Relaxed structures: Al3Co on amorphous HfSiO4

The learned potential PET-MAD made the oxide and the electrode by melting and quenching. DFT then relaxed the atoms toward forces of 0.1 eV/Å.

A periodic stack of oxide and electrode (Al60Co20Hf19O76Si19), relaxed in r2SCAN:
194
Lattice="10.5 0 0 0 10.5 0 0 0 27.1858" pbc="T T T"
O 10.344 3.157 0.032
O 0.981 0.719 0.353
O 6.689 2.448 0.441
O 7.646 7.326 0.404
O 2.341 8.987 0.507
Si 10.134 1.627 0.573
O 5.602 9.281 0.718
Hf 9.756 8.153 1.098
O 4.087 6.663 1.193
Hf 5.689 0.987 1.327
O 0.075 6.375 1.35
Si 6.861 8.451 1.352
O 8.128 9.437 1.523
O 3.613 0.837 1.691
O 5.896 4.894 1.773
O 9.682 1.631 2.086
O 3.25 4.246 2.146
O 8.753 4.506 2.097
Si 4.396 5.413 2.173
Hf 1.942 10.074 2.159
O 0.007 9.471 2.4
Hf 7.08 3.484 2.501
O 5.228 2.478 2.62
Si 9.761 5.661 2.556
O 7.14 1.065 2.714
O 6.436 7.835 2.777
O 8.877 7.036 2.943
Hf 3.341 2.451 2.981
Hf 8.852 0.203 3.333
O 2.638 8.772 3.425
O 1.75 1.049 3.625
O 4.424 5.928 3.699
O 0.193 5.317 3.805
Si 7.657 7.671 3.872
O 8.149 9.1 4.338
O 6.94 4.08 4.377
O 3.603 2.011 4.91
O 7.297 6.632 5.02
Si 2.529 8.501 5.028
O 9.237 1.085 5.064
Si 2.349 1.028 5.21
Si 4.004 6.024 5.245
O 1.187 7.64 5.392
Si 6.741 5.189 5.533
O 2.645 5.182 5.552
Hf 0.793 5.714 5.605
O 3.775 7.601 5.571
O 2.603 9.995 5.681
O 10.022 3.866 6.014
O 5.231 5.383 6.072
O 1.323 1.692 6.234
Hf 9.956 1.821 6.681
O 7.608 4.832 6.848
Si 9.128 4.536 7.214
O 10.033 5.903 7.386
O 9.195 3.304 8.246
Al 7.188 0.597 8.481
Al 0.058 6.567 9.027
Al 9.841 0.032 9.182
Al 3.368 3.204 9.339
Al 7.785 8.736 9.343
Al 1.648 1.188 9.454
Al 2.468 5.718 9.498
Al 8.723 2.492 9.822
Al 5.655 2.135 9.919
Al 1.735 8.2 9.987
Co 9.895 8.411 10.328
Al 5.743 7.501 10.412
Al 8.46 6.485 10.515
Al 0.91 3.791 10.582
Al 4.697 5.116 10.588
Al 3.548 9.967 10.655
Al 6.326 10.27 10.988
Co 10.444 1.746 11.161
Al 7.124 4.377 11.153
Co 3.529 7.159 11.274
Al 0.741 10.084 11.522
Co 7.306 2.005 11.751
Al 8.725 10.413 11.81
Al 2.588 2.086 11.915
Co 7.536 8.203 11.896
Al 1.373 5.931 12.105
Co 4.641 0.838 12.227
Al 5.179 3.113 12.383
Al 9.283 3.538 12.448
Co 3.324 4.629 12.489
Co 5.714 6.137 12.566
Al 9.908 7.833 12.683
Al 4.929 8.851 12.69
Al 2.273 8.472 12.786
Co 1.053 3.532 13.009
Al 8.038 6.004 13.135
Al 0.279 1.339 13.491
Co 6.762 10.255 13.477
Co 7.184 3.884 13.663
Al 3.713 6.695 13.723
Co 10.253 5.526 13.782
Co 0.69 9.561 13.936
Al 3.018 0.186 13.989
Co 3.402 2.615 14.141
Al 6.824 7.988 14.155
Al 8.043 1.668 14.278
Al 4.934 4.577 14.391
Al 5.473 1.52 14.52
Al 8.954 9.694 14.482
Al 2.064 4.7 14.774
Al 0.831 7.332 14.92
Al 9.938 3.479 15.156
Co 2.999 8.531 15.274
Co 6.539 6.019 15.377
Al 8.797 6.05 15.629
Al 5.183 9.586 15.563
Co 9.986 1.006 15.721
Al 1.678 1.993 15.674
Al 6.947 3.648 16.004
Co 7.381 10.397 16.136
Al 4.487 6.847 16.204
Al 1.226 9.875 16.171
Co 3.675 0.788 16.314
Al 4.06 3.146 16.396
Co 0.374 5.424 16.399
Al 7.202 8.094 16.833
Al 8.421 1.804 17.344
Al 2.046 6.977 17.334
Al 9.268 9.71 17.331
Al 5.795 1.22 17.417
Al 1.383 3.904 17.759
Al 6.564 5.569 17.771
Al 3.219 9.447 17.769
Al 9.133 4.326 17.893
Al 9.922 7.029 17.861
Al 0.466 1.188 18.128
Al 3.75 5.037 18.18
Al 3.114 1.845 18.465
O 6.71 7.32 18.489
Al 0.755 8.97 19.001
Al 5.519 3.339 19.087
Si 6.686 7.758 20.053
O 6.6 9.364 20.197
O 5.433 7.015 20.747
O 8.101 7.291 20.748
O 0.108 8.732 20.913
O 4.334 0.672 20.95
O 5.564 3.794 21.063
Hf 4.283 5.467 21.086
O 2.283 5.578 21.238
Si 9.508 7.609 21.422
Hf 6.018 10.437 21.699
O 6.974 1.633 21.825
O 10.257 6.268 21.9
O 2.059 0.18 22.188
O 9.766 0.981 22.166
Si 3.384 1.064 22.175
Si 1.033 5.303 22.182
Si 6.487 3.145 22.252
O 0.516 3.737 22.253
O 7.915 3.922 22.403
O 3.052 2.594 22.551
Hf 0.361 9.924 22.654
O 9.124 8.485 22.84
Hf 9.357 2.709 22.892
O 4.474 5.603 23.058
O 6.531 9.044 23.061
O 4.434 0.484 23.395
O 5.808 3.057 23.712
O 1.518 5.477 23.756
Si 7.796 8.511 23.863
Hf 1.95 3.147 24.102
O 1.207 8.648 24.079
O 8.148 1.737 24.523
O 7.793 7.025 24.49
O 10.414 0.276 24.664
O 10.407 3.222 24.678
Hf 4.208 5.535 24.942
Si 4.015 0.58 24.984
O 2.505 1.274 24.983
O 8.105 9.597 25.046
Hf 0.989 6.993 25.186
Si 8.914 0.48 25.252
O 3.12 3.943 25.339
Hf 6.55 2.772 25.575
O 3.605 9.627 25.574
O 2.835 6.784 25.837
O 5.161 1.242 25.914
O 8.181 4.148 25.89
O 5.772 4.613 25.858
O 10.207 5.601 25.93
O 5.426 7.071 25.853
Hf 1.481 9.915 25.912
Si 9.814 4.057 25.99
Hf 7.18 6.085 26.079
O 0.034 8.427 26.455
O 9.005 0.881 26.806
Hf 4.007 8.046 27.031

A periodic stack of oxide and electrode (Al60Co20Hf19O76Si19), relaxed in r2SCAN:
194
Lattice="10.5 0 0 0 10.5 0 0 0 26.9085" pbc="T T T"
Hf 9.699 4.544 0.007
O 2.229 10.47 0.231
O 3.714 5.203 0.426
O 1.632 7.509 0.409
O 8.571 0.862 0.457
O 1.188 4.254 0.498
O 4.98 0.74 0.833
Si 2.661 4.168 1.133
O 7.283 8.772 1.062
O 3.279 2.617 1.221
Hf 1 9.348 1.205
Hf 8.406 7.213 1.4
Hf 5.486 9.338 1.366
O 9.502 2.984 1.696
Si 9.261 1.392 1.808
O 9.494 5.455 1.913
O 6.788 6.206 2.04
O 5.834 3.654 2.133
O 0.14 0.6 2.155
O 9.742 8.286 2.549
Hf 4.856 2.058 2.558
O 2.674 4.618 2.699
O 4.376 8.382 2.714
O 6.033 0.354 2.998
Si 6.371 4.963 2.972
O 2.107 9.773 3.098
O 8.442 1.235 3.212
Hf 9.558 4.173 3.423
O 7.667 4.418 3.768
Si 3.29 8.856 3.761
O 1.093 2.851 3.867
Si 7.312 0.319 3.998
O 5.213 5.4 4.043
Si 1.909 4.289 4.065
Si 9.3 8.606 4.111
O 7.803 9.277 4.104
Hf 0.838 0.789 4.223
O 0.673 5.317 4.305
O 4.65 2.24 4.508
O 2.575 7.666 4.62
O 10.292 9.715 4.68
O 4.04 9.826 4.843
O 9.26 7.239 4.962
O 3.01 4.347 5.245
O 7.039 1.025 5.422
Si 4.475 5.06 5.428
O 9.452 4.094 5.594
O 1.915 0.375 5.962
Hf 10.043 5.942 6.212
Si 2.802 7.32 6.197
Hf 5.629 2.038 6.343
O 4.124 6.394 6.29
Si 3.34 10.127 6.261
Al 10.017 2.651 6.432
O 5.477 4.17 6.371
O 1.447 6.67 6.821
O 3.098 8.709 7
O 4.334 0.599 7.08
Al 0.474 0.496 7.334
Al 6.319 4.529 8.034
Al 9.257 9.044 8.096
Al 8.18 6.634 8.467
Co 0.096 2.524 8.634
Al 8.332 2.502 8.599
Al 0.762 6.772 8.692
Al 4.576 0.696 8.997
Co 6.184 2.425 9.063
Al 1.778 4.031 9.142
Al 9.686 4.724 9.093
Al 7.196 0.234 9.367
Al 0.958 9.265 9.515
Al 1.929 1.325 9.564
Al 9.764 0.615 9.88
Al 4.559 3.718 10.011
Al 5.997 6.387 10.001
Al 3.313 6.057 10.052
Al 3.439 9.088 10.307
Co 5.655 9.515 10.563
Al 7.681 8.347 10.67
Co 1.698 7.516 10.759
Al 7.289 4.024 10.919
Co 8.621 6.146 10.941
Co 8.134 1.856 11.053
Al 10.409 2.884 11.16
Al 5.675 1.413 11.396
Al 0.389 5.546 11.444
Co 4.728 5.361 11.847
Al 10.173 8.14 11.81
Al 2.637 3.885 11.865
Al 5.102 7.772 12.138
Al 2.515 1.221 12.177
Al 8.855 0.007 12.32
Co 4.215 10.086 12.455
Al 1.977 9.131 12.554
Al 6.995 5.984 12.655
Al 2.747 6.551 12.749
Co 9.195 4.034 12.925
Co 8.21 8.203 13.05
Al 6.468 9.872 13.105
Al 5.278 3.601 13.265
Al 7.61 2.158 13.449
Co 0.001 9.794 13.774
Al 10.326 1.768 13.858
Co 3.262 4.63 13.917
Al 9.364 6.221 13.881
Al 4.623 1.088 14.127
Al 0.941 4.75 14.151
Co 5.084 6.225 14.187
Al 4.016 8.738 14.344
Co 2.226 0.266 14.384
Al 2.48 2.588 14.532
Co 8.153 0.117 14.752
Al 7.34 4.484 14.864
Al 6.739 7.641 14.907
Al 1.383 8.382 15.108
Al 9.278 8.415 15.28
Al 2.975 6.395 15.516
Co 6.249 2.168 15.559
Al 4.697 4.312 15.798
Al 0.226 0.075 16.104
Co 0.362 6.385 16.078
Al 6.048 10.203 16.136
Al 8.569 1.969 16.293
Co 2.231 4.154 16.276
Co 4.779 8.082 16.389
Al 10.358 4 16.485
Al 3.135 9.902 16.645
Al 4.216 1.88 16.741
Co 6.374 5.917 16.651
Al 8.659 6.15 16.813
Al 1.635 1.972 17.004
Al 6.791 3.73 17.328
Al 8.489 9.983 17.346
Al 6.814 8.023 17.585
Al 4.367 6.195 17.809
Al 0.207 8.261 17.787
Al 1.761 5.823 17.901
O 0.359 8.754 19.603
O 0.119 1.075 19.985
O 10.197 3.665 20.545
Si 0.057 10.067 20.55
O 4.845 2.864 20.888
O 9.81 6.31 20.902
Si 0.489 2.326 21.003
O 2.102 2.58 20.986
O 7.701 4.59 21.002
Si 9.275 4.824 21.27
O 9.197 9.554 21.365
Si 3.562 2.245 21.649
Hf 0.505 7.67 21.739
O 1.134 9.813 21.746
O 3.668 0.641 21.85
Hf 5.947 4.234 21.843
O 2.558 7.931 21.92
O 4.73 5.731 21.969
O 10.46 1.791 22.442
O 1.325 5.971 22.726
O 9.551 4.637 22.887
Hf 2.929 9.746 22.948
O 6.83 0.168 23.144
O 3.706 2.977 23.114
Hf 3.378 6.551 23.102
Hf 8.446 9.459 23.186
O 7.274 7.846 23.393
Si 0.455 4.91 23.622
O 10.136 8.13 23.588
O 4.563 8.275 23.556
O 1.354 3.578 23.71
O 6.443 4.084 23.719
O 1.748 0.13 24.217
Hf 0.546 1.679 24.307
Si 5.981 7.955 24.367
Si 6.111 0.286 24.586
O 9.242 0.346 24.644
Si 3.122 3.495 24.559
O 3.265 5.141 24.629
O 4.505 0.463 24.704
O 2.263 7.59 24.768
O 0.185 5.456 25.12
O 5.602 6.576 25.198
O 6.403 9.291 25.258
O 6.964 1.418 25.438
O 2.195 2.421 25.464
Hf 5.997 4.527 25.524
Hf 0.277 7.602 25.526
O 4.483 3.139 25.576
O 9.632 2.567 25.682
Si 8.549 1.318 25.803
Hf 3.546 1.199 26.407
Hf 3.323 6.937 26.402
O 7.683 4.33 26.456
O 9.238 6.645 26.601
O 10.246 9.145 26.619
O 4.408 8.423 26.901

A periodic stack of oxide and electrode (Al60Co20Hf19O76Si19), relaxed in r2SCAN:
194
Lattice="10.5 0 0 0 10.5 0 0 0 27.0021" pbc="T T T"
Hf 1.225 2.137 0.24
O 9.802 1.93 0.464
O 3.315 5.404 0.518
Hf 10.237 6.436 0.673
Si 2.124 9.133 0.745
O 1.183 7.837 0.852
O 8.08 9.73 0.87
O 5.331 7.2 1.354
Si 5.085 8.799 1.369
O 1.305 10.461 1.387
O 8.798 7.231 1.572
O 3.509 9.066 1.599
O 2.243 2.622 1.889
O 7.738 3.034 1.926
O 4.923 3.595 1.918
O 0.265 5.103 2.039
Hf 4.283 5.784 2.134
Si 3.619 2.73 2.639
Si 6.407 3.613 2.647
O 6.007 9.391 2.561
Hf 8.19 8.802 2.668
O 4.301 1.353 3.03
O 6.436 5.221 2.965
Si 0.653 10.448 2.966
O 10.051 9.296 3.089
O 10.427 1.364 3.253
O 3.123 6.72 3.383
Si 0.005 5.189 3.619
O 7.713 0.262 3.798
Hf 8.644 1.972 3.79
O 3.411 3.869 3.816
O 8.907 4.99 3.919
O 6.478 2.744 4.001
O 1.892 10.227 3.974
Hf 5.617 0.348 4.079
O 7.591 7.378 4.071
Si 7.492 5.806 4.207
O 0.585 6.586 4.215
O 0.789 3.981 4.4
Si 2.138 6.802 4.676
O 4.367 9.496 4.695
Si 2.289 4.037 5.044
Si 2.829 9.635 5.164
O 6.848 5.079 5.501
O 2.265 8.15 5.534
O 2.523 5.53 5.622
O 8.472 2.396 5.66
O 5.475 1.36 5.862
O 2.595 2.926 6.124
Hf 6.734 3.203 6.163
O 2.824 0.08 6.463
Hf 3.806 1.7 7.043
O 5.287 3.139 7.605
Al 1.494 8.451 8.823
Al 8.098 4.661 8.949
Al 9.519 9.355 8.877
Al 7.002 9.771 8.902
Al 6.128 2.759 9.142
Al 1.017 0.517 9.476
Al 4.573 0.29 9.678
Al 2.749 2.459 9.695
Al 7.039 7.053 9.662
Al 4.108 7.587 9.764
Al 9.99 6.841 10.279
Co 2.851 9.561 10.471
Co 6.614 0.874 10.563
Co 1.97 7.09 10.599
Al 8.273 2.487 10.704
Al 1.182 4.957 10.801
Co 5.785 8.81 10.78
Al 6.366 4.747 10.933
Co 9.5 0.468 11.026
Co 9.218 4.586 11.127
Al 0.309 2.576 11.175
Al 8.182 9.018 11.183
Al 0.633 9.203 11.321
Al 3.691 5.449 11.408
Al 4.892 2.511 11.546
Al 2.453 0.87 11.824
Co 2.657 3.324 11.907
Co 5.71 6.74 11.905
Al 8.26 6.516 12.313
Al 3.556 8.105 12.286
Al 5.126 10.46 12.341
Al 7.724 0.716 12.73
Al 1.073 7.218 12.89
Co 9.388 2.54 13.112
Al 7.546 4.008 13.127
Co 9.568 8.69 13.13
Co 5.068 4.304 13.18
Al 10.328 4.731 13.188
Co 1.917 9.614 13.334
Al 10.373 0.393 13.389
Al 6.73 8.431 13.492
Al 1.353 2.553 13.71
Co 3.59 1.328 13.768
Al 2.551 5.102 13.914
Al 5.629 2.188 14.133
Al 4.772 6.508 14.073
Co 6.998 6.006 14.349
Co 6.205 0.028 14.537
Co 2.819 7.515 14.67
Al 4.038 9.551 14.687
Al 8.869 7.223 14.91
Co 0.501 6.154 14.999
Al 7.952 1.949 15.081
Al 0.685 8.629 15.144
Al 8.487 9.867 15.068
Al 1.897 0.602 15.274
Al 8.89 4.496 15.431
Al 3.543 3.08 15.451
Al 5.988 4.338 15.506
Co 10.282 1.944 15.574
Al 0.998 4.031 15.897
Co 6.925 8.253 16.037
Co 4.079 0.906 16.363
Al 4.694 7.546 16.537
Al 2.214 6.601 16.743
Al 5.963 10.12 16.972
Al 7.065 6.191 17.084
Al 0.127 0.117 17.188
Al 10.122 6.244 17.3
Al 2.942 9.528 17.317
Al 5.717 2.336 17.354
Al 8.652 8.764 17.505
Al 8.274 1.279 17.65
Al 4.299 5.023 17.66
Al 2.545 1.9 17.765
Al 10.493 2.648 17.923
Al 0.799 8.374 18.307
Al 1.818 4.531 18.447
Al 8.632 4.419 18.468
Al 6.186 4.33 19.241
O 1.563 5.085 20.163
O 0.804 8.116 20.228
Si 0.919 6.504 20.709
O 6.261 9.649 20.651
O 3.526 0.042 20.764
O 8.954 9.32 20.768
O 6.282 4.467 21.073
O 9.928 6.157 21.108
O 0.86 0.012 21.172
O 2.201 2.363 21.233
Hf 8.167 5.326 21.316
Si 7.511 8.836 21.349
Si 10.477 9.172 21.331
O 4.344 8.079 21.447
Si 4.757 9.625 21.353
Si 2.264 0.773 21.501
O 7.346 7.235 21.464
O 1.878 6.588 22.036
Hf 1.81 4.119 22.176
O 3.653 4.813 22.214
O 8.858 3.7 22.277
O 10.45 8.474 22.772
O 4.973 10.285 22.829
O 8.493 1.032 22.899
Hf 5.373 4.089 22.886
Hf 3.875 6.925 22.984
O 7.392 9.189 22.965
O 2.414 0.648 23.18
O 0.296 2.269 23.152
O 6.275 2.414 23.152
Si 9.153 2.426 23.213
O 5.671 5.97 23.442
O 0.541 5.112 23.502
O 2.562 8.49 23.614
Hf 6.692 0.599 23.704
O 8.27 5.954 23.75
O 2.448 3.181 23.945
Hf 1.018 7.197 23.916
Si 1.593 1.802 24.043
Hf 6.96 7.481 23.99
O 5.004 8.178 24.354
O 2.75 6.132 24.58
Hf 3.743 9.737 24.649
O 8.844 2.972 24.775
Hf 9.556 4.956 24.827
O 4.777 3.838 24.923
O 4.828 1.01 25.02
O 7.44 0.254 25.513
O 1.313 1.189 25.462
O 10.436 6.683 25.558
O 7.531 8.133 25.727
Si 4.883 2.432 25.825
Hf 2.9 4.53 25.809
O 2.619 9.436 26.237
O 1.046 3.938 26.277
Si 7.227 9.522 26.547
O 3.457 2.605 26.594
O 6.279 2.562 26.614
O 8.875 4.785 26.754
Hf 8.248 2.882 26.87
O 5.6 9.448 26.951

A periodic stack of oxide and electrode (Al60Co20Hf19O76Si19), relaxed in r2SCAN:
194
Lattice="10.5 0 0 0 10.5 0 0 0 26.4859" pbc="T T T"
O 8.976 2.472 0.048
O 3.602 3.541 0.017
Hf 3.582 5.415 0.183
Si 10.381 1.826 0.446
O 9.647 6.929 0.452
O 3.111 10.255 0.509
O 10.213 0.178 0.628
Hf 4.781 1.87 0.616
O 6.395 2.996 0.61
O 1.557 5.022 0.969
Si 7.915 3.196 1.065
O 8.32 4.73 1.218
Hf 0.778 6.789 1.37
O 6.647 7.601 1.454
O 5.958 0.614 1.78
O 9.069 8.871 1.831
O 0.391 2.4 1.892
O 1.222 8.89 1.872
Si 2.837 9.486 1.911
O 3.518 2.066 2.11
Hf 2.222 3.444 2.095
O 3.866 8.268 2.117
Si 10.31 9.836 2.089
Hf 8.306 6.457 2.211
O 3.735 5.003 2.332
O 8.142 2.223 2.463
Si 6.78 1.335 2.964
O 10.18 6.349 3.047
O 2.76 10.422 3.202
Hf 5.548 8.2 3.307
O 10.391 0.266 3.352
O 7.465 5.283 3.572
O 5.945 2.415 3.78
O 7.361 0.156 3.933
O 1.237 3.701 3.864
Si 3.735 5.48 3.929
O 7.563 7.86 3.89
Hf 10.193 2.247 3.968
O 2.25 6.175 4.064
O 4.892 6.596 4.133
O 4.837 9.566 4.516
Si 3.485 10.448 4.661
O 9.387 4.012 4.824
O 3.898 4.185 4.918
Hf 0.544 5.555 4.855
Si 8.004 4.915 5.026
O 3.716 1.446 5.209
Si 8.473 7.961 5.239
O 9.936 8.598 5.155
O 1.015 1.632 5.322
Si 7.631 0.277 5.544
O 9.138 0.888 5.632
O 8.757 6.339 5.609
O 2.4 9.624 5.603
Hf 5.512 2.817 5.671
O 6.923 4.208 5.951
Hf 0.388 10.227 6.003
O 7.59 9.157 6.139
Hf 2.417 2.838 6.218
O 6.553 1.196 6.257
O 1.364 4.561 6.446
Al 2.649 8.628 7.178
O 4.228 2.908 7.285
Al 1.596 6.132 7.556
Al 4.418 6.457 7.928
Al 6.816 8.729 8.007
Al 1.735 0.886 8.44
Al 0.394 8.929 8.574
Co 6.751 6.508 8.75
Al 9.149 6.507 8.874
Al 4.294 10.017 8.886
Al 3.811 2.532 8.997
Al 8.649 0.236 9.325
Co 0.772 6.653 9.727
Al 2.549 4.971 9.776
Al 5.241 4.886 9.938
Al 2.752 7.851 9.903
Co 6.46 10.196 9.929
Al 5.388 7.612 10.125
Co 0.28 0.462 10.254
Al 7.914 8.355 10.418
Al 6.817 2.121 10.688
Al 1.622 2.47 10.725
Al 7.502 5.712 10.838
Al 10.453 4.726 10.912
Al 9.412 2.133 11.039
Al 2.316 10.297 10.959
Al 4.619 0.965 11.182
Al 0.047 8.795 11.152
Co 4.141 3.285 11.318
Co 4.308 9.176 11.267
Co 3.669 6.26 11.421
Co 9.478 6.731 11.575
Co 8.672 10.271 11.803
Al 1.309 6.675 12.17
Al 6.397 9.989 12.502
Al 8.357 3.994 12.587
Al 2.399 4.372 12.613
Co 0.269 3.172 12.764
Al 5.301 7.371 12.831
Al 0.256 0.609 12.854
Al 5.37 4.801 12.927
Al 2.837 8.476 12.902
Al 8.446 8.188 12.987
Al 2.785 1.828 13.125
Co 7.423 6.072 13.23
Al 8.202 1.529 13.445
Al 5.485 2.173 13.468
Co 0.287 8.665 13.524
Co 4.238 10.363 13.628
Al 9.919 5.818 13.762
Co 3.294 6.252 13.849
Co 3.797 3.649 14.38
Co 8.107 9.914 14.495
Co 7.38 3.463 14.671
Co 1.346 4.771 14.838
Al 2.023 10.022 14.786
Co 1.254 1.816 14.947
Al 9.814 3.297 15.014
Al 1.503 7.218 15.039
Al 6.819 7.951 14.963
Co 5.515 6.046 15.165
Al 4.109 8.123 15.175
Al 5.849 10.403 15.32
Al 10.063 0.21 15.505
Al 9.431 8.053 15.511
Al 3.673 1.518 15.63
Al 7.856 5.654 15.554
Al 5.533 3.365 16.02
Al 7.732 1.514 16.076
Al 3.439 5.33 16.067
Al 10.419 5.602 16.625
Al 1.808 3.358 16.732
Al 7.844 9.489 17.028
Al 1.639 0.646 17.291
Al 8.197 3.885 17.379
Al 5.553 7.988 17.407
Al 2.888 8.815 17.384
Al 9.967 1.978 17.585
Al 5.908 5.409 17.604
Al 0.352 8.316 17.647
Al 4.039 3.276 18.184
O 10.282 8.12 19.522
O 6.378 1.072 19.998
O 4.43 2.859 19.974
O 8.005 9.512 19.991
Si 9.432 9.158 20.565
Si 5.844 2.426 20.713
Si 6.796 10.245 20.811
O 0.26 5.659 20.879
Si 0.348 7.222 20.871
O 6.98 3.542 20.966
O 5.582 9.169 20.956
O 1.516 3.076 21.192
O 10.361 10.28 21.17
O 1.579 8.004 21.481
O 2.809 0.397 21.73
O 9.46 7.872 21.698
Hf 3.181 2.323 21.826
O 5.286 2.091 22.239
O 7.362 0.106 22.276
O 3.091 4.802 22.301
O 4.385 7.186 22.338
Hf 1.022 4.551 22.378
Si 5.463 8.396 22.382
Hf 1.387 9.839 22.408
O 6.895 7.763 22.766
Hf 7.145 4.016 22.894
Si 4.151 5.745 23.054
O 8.598 5.314 23.191
O 5.527 5.006 23.37
Hf 8.571 7.221 23.548
O 5.065 9.542 23.492
O 2.639 2.441 23.749
O 0.173 3.281 23.662
O 0.931 6.285 23.741
O 0.786 0.584 23.849
Hf 6.553 0.752 23.984
O 7.334 2.523 24.082
O 2.35 8.657 24.102
Si 1.126 2.114 24.251
O 3.42 6.14 24.515
Si 2.013 7.104 24.574
O 9.764 8.497 24.57
Hf 3.865 9.644 25.186
O 4.863 0.897 25.275
O 7.603 10.295 25.356
O 7.472 7.464 25.468
O 1.055 2.151 25.899
O 4.995 8.329 25.969
O 2.073 7.178 26.215
Hf 8.791 8.982 26.154
O 5.488 5.826 26.437
Si 6.137 7.279 26.402

A periodic stack of oxide and electrode (Al60Co20Hf19O76Si19), relaxed in r2SCAN:
194
Lattice="10.5 0 0 0 10.5 0 0 0 27.7862" pbc="T T T"
Hf 7.678 6.21 0.184
O 1.052 9.757 0.307
O 9.441 3.012 0.441
O 3.899 8.208 0.423
O 6.299 4.906 0.68
Si 5.126 3.907 1.128
O 3.648 4.693 1.245
O 8.823 0.146 1.383
Hf 0.264 6.69 1.51
O 2.367 6.666 1.735
O 7.004 7.456 1.725
Hf 7.213 9.431 1.938
O 9.045 5.79 2.01
Si 4.059 8.816 1.991
O 5.329 9.839 2.009
Hf 9.354 1.978 2.055
O 10.476 8.656 2.133
Si 1.109 9.92 2.129
O 0.727 1.062 2.191
O 1.023 4.636 2.333
O 2.698 9.618 2.251
Si 2.552 5.184 2.413
O 5.419 3.37 2.606
O 7.565 1.949 3.02
O 4.366 7.681 3.092
O 0.556 6.733 3.603
Si 6.648 3.126 3.664
Hf 7.353 6.583 3.681
O 8.1 8.7 3.657
O 10.126 2.82 3.767
O 7.581 4.482 3.777
Hf 10.036 4.922 3.932
O 3.152 4.954 3.893
O 0.854 9.957 3.911
Hf 10.033 8.327 4.338
Hf 1.066 1.457 4.392
O 8.959 6.479 4.809
O 2.856 2.029 5.025
O 3.909 9.631 5.045
O 5.895 2.805 5.076
O 6.047 6.775 5.069
Hf 4.317 7.686 5.089
O 0.909 4.66 5.343
Si 2.414 5.204 5.37
O 2.686 6.75 5.675
O 0.218 1.009 6.043
Hf 4.303 2.565 6.192
O 10.31 8.894 6.182
O 3.277 4.361 6.506
Si 3.668 9.886 6.62
O 2.118 9.964 6.999
Si 0.461 10.167 6.986
O 4.485 0.736 7.086
O 4.458 8.561 7.211
Al 3.058 4.453 8.394
Al 5.109 8.427 8.942
Al 4.838 0.847 8.977
Al 10.255 0.176 9.234
Al 7.563 7.182 9.266
Al 5.367 5.394 9.467
Al 0.718 5.008 9.555
Co 4.43 3.074 9.661
Al 8.883 3.881 9.685
Al 6.709 2.517 9.818
Al 7.287 10.11 9.759
Al 2.408 1.93 9.864
Al 10.149 7.576 10.127
Al 2.984 9.877 10.214
Al 3.332 7.09 10.469
Co 8.702 1.447 10.575
Co 7.33 5.34 10.83
Al 2.87 4.296 11.104
Co 1.072 0.495 11.199
Al 0.141 2.679 11.209
Co 1.277 6.375 11.39
Al 9.624 9.824 11.55
Al 7.825 7.887 11.74
Al 5.262 9.428 11.658
Al 4.482 1.662 11.808
Al 5.477 4.106 11.785
Al 9.502 5.563 12.039
Al 1.577 8.623 12.009
Al 7.96 3.234 12.225
Al 5.644 6.671 12.25
Al 7.179 0.69 12.33
Co 1.047 4.372 12.588
Co 3.424 5.915 12.66
Co 3.14 10.382 12.657
Co 9.957 7.792 12.841
Co 9.572 1.204 13.011
Al 1.695 1.805 13.198
Co 5.953 2.597 13.635
Al 3.877 8.223 13.583
Co 6.438 8.683 13.681
Co 0.702 9.866 13.833
Al 1.263 6.513 13.856
Al 8.687 9.62 13.941
Al 10.009 3.348 14.021
Al 5.144 0.348 14.125
Al 8.16 6.949 14.151
Al 4.687 4.491 14.257
Al 2.14 4.18 14.581
Al 7.862 1.734 14.66
Al 7.401 4.42 14.772
Al 2.603 0.15 15.106
Co 3.622 2.299 15.228
Co 3.494 6.338 15.169
Al 5.727 7.014 15.202
Al 10.335 0.968 15.355
Al 10.165 8.137 15.591
Al 2.208 8.219 15.684
Al 9.701 5.392 15.793
Co 4.561 9.07 15.779
Al 6.979 9.389 16.083
Al 5.729 2.963 16.187
Co 9.119 2.967 16.296
Co 1.365 5.962 16.501
Al 3.426 4.377 16.763
Co 5.717 5.32 16.867
Co 0.849 9.91 16.921
Al 4.944 0.651 16.964
Al 0.743 3.714 17.136
Al 2.387 1.597 17.302
Al 7.673 6.965 17.259
Al 7.665 1.262 17.381
Al 4.014 7.166 17.364
Al 7.716 4.305 17.599
Al 3.102 9.615 17.826
Al 10.254 1.394 17.875
Al 1.127 7.853 18.056
Al 9.263 9.394 18.162
Al 9.95 5.851 18.399
Al 4.821 5.248 18.914
Al 2.028 5.421 18.899
O 9.267 9.333 20.203
O 4.968 5.351 20.665
O 7.36 7.281 20.742
Si 8.678 8.112 21.151
O 1.212 0.929 21.469
O 2.854 3.035 21.638
O 9.856 7.117 21.629
Hf 9.864 0.382 21.691
Hf 3.174 4.934 21.663
O 9.016 2.122 21.815
O 7.477 4.331 21.818
Hf 6.447 5.954 21.946
O 1.687 6.041 22.216
Si 2.346 1.676 22.373
O 10.043 4.537 22.362
Si 8.753 3.579 22.466
O 8.31 9.108 22.452
Si 0.123 6.045 22.583
O 3.605 0.723 22.71
O 4.634 5.726 23.141
O 5.731 9.184 23.061
O 10.259 0.011 23.549
O 7.176 6.979 23.493
Si 7.145 8.588 23.522
O 6.47 1.541 23.753
O 1.677 2.098 23.82
Hf 4.975 0.281 24.011
O 8.333 3.395 24.06
O 10.456 6.464 24.129
O 2.987 4.238 24.203
O 5.726 3.966 24.633
Si 4.433 4.944 24.584
Si 6.87 2.805 24.67
Si 1.909 3.232 24.951
O 7.393 9.16 25.033
Si 0.271 10.305 25.035
O 0.467 3.822 25.326
O 1.875 10.273 25.277
O 4.481 1.465 25.524
O 10.21 8.853 25.65
O 4.943 9.367 25.926
O 4.168 5.665 26.001
Hf 0.075 6.818 26.023
O 9.978 0.758 26.146
O 7.429 2.574 26.159
Hf 9.277 3.348 26.311
O 2.085 7.679 26.271
Si 6.452 8.807 26.339
O 2.566 2.888 26.403
O 8.946 5.329 26.563
O 6.563 7.239 26.7
Hf 2.9 9.582 26.821
Si 3.831 1.981 26.889
O 1.082 5.811 27.518
Hf 3.05 6.424 27.471
Hf 9.583 9.721 27.486
O 7.319 9.518 27.565
O 9.493 7.589 27.722
O 3.339 0.734 27.765
O 4.882 2.826 27.773
